Relaxed point defects in In3Te2Se2 (C2/m)

Each is one defect in a periodic cell, named by the atoms that it adds and removes. Nearby atoms may have rearranged, and its site needn't be the most stable one. Unless it was free, the lattice is the bulk crystal's, which may come from another functional.

One In vacancy (In23Se16Te16), relaxed in r2SCAN+rVV10:
55
Lattice="-13.4633 0 0.0238 -12.5028 8.1894 -7.0296 -12.5028 -8.1894 -7.0296" pbc="T T T"
Se -33.618 0 -13.239
In -28.726 0 -12.348
Te -23.829 0 -11.387
Te -30.539 -2.038 -11.335
Te -30.539 2.038 -11.335
Te -27.205 -4.081 -9.705
Te -20.503 -2.069 -9.698
Te -27.199 0 -9.721
Te -20.503 2.069 -9.698
Te -27.205 4.081 -9.705
In -22.339 0 -8.871
In -28.89 -6.172 -8.682
In -22.245 -4.154 -8.663
In -15.513 -2.036 -8.713
In -15.513 2.036 -8.713
In -22.245 4.154 -8.663
In -28.89 6.172 -8.682
Se -24.047 -6.047 -7.84
Se -17.401 -4.069 -7.845
Se -24.117 -2.034 -7.797
Se -24.117 2.034 -7.797
Se -17.401 4.069 -7.845
Se -24.047 6.047 -7.84
Se -17.344 0 -7.737
In -19.234 -6.138 -7.018
In -12.503 -4.155 -7.03
In -19.234 -2.043 -7.018
In -12.503 0 -7.03
In -19.234 2.043 -7.018
In -12.503 4.155 -7.03
In -19.234 6.138 -7.018
Se -21.125 0 -6.298
Se -14.422 -6.047 -6.195
Se -21.068 -4.069 -6.19
Se -14.352 -2.034 -6.239
Se -14.352 2.034 -6.239
Se -21.068 4.069 -6.19
Se -14.422 6.047 -6.195
In -9.579 -6.172 -5.354
In -16.224 -4.154 -5.373
In -16.224 4.154 -5.373
In -9.579 6.172 -5.354
In -22.956 -2.036 -5.322
In -22.956 2.036 -5.322
In -16.13 0 -5.164
Te -11.264 -4.081 -4.33
Te -17.966 -2.069 -4.337
Te -11.27 0 -4.315
Te -17.966 2.069 -4.337
Te -11.264 4.081 -4.33
Te -7.93 -2.038 -2.7
Te -7.93 2.038 -2.7
Te -14.64 0 -2.648
In -9.743 0 -1.688
Se -4.851 0 -0.796
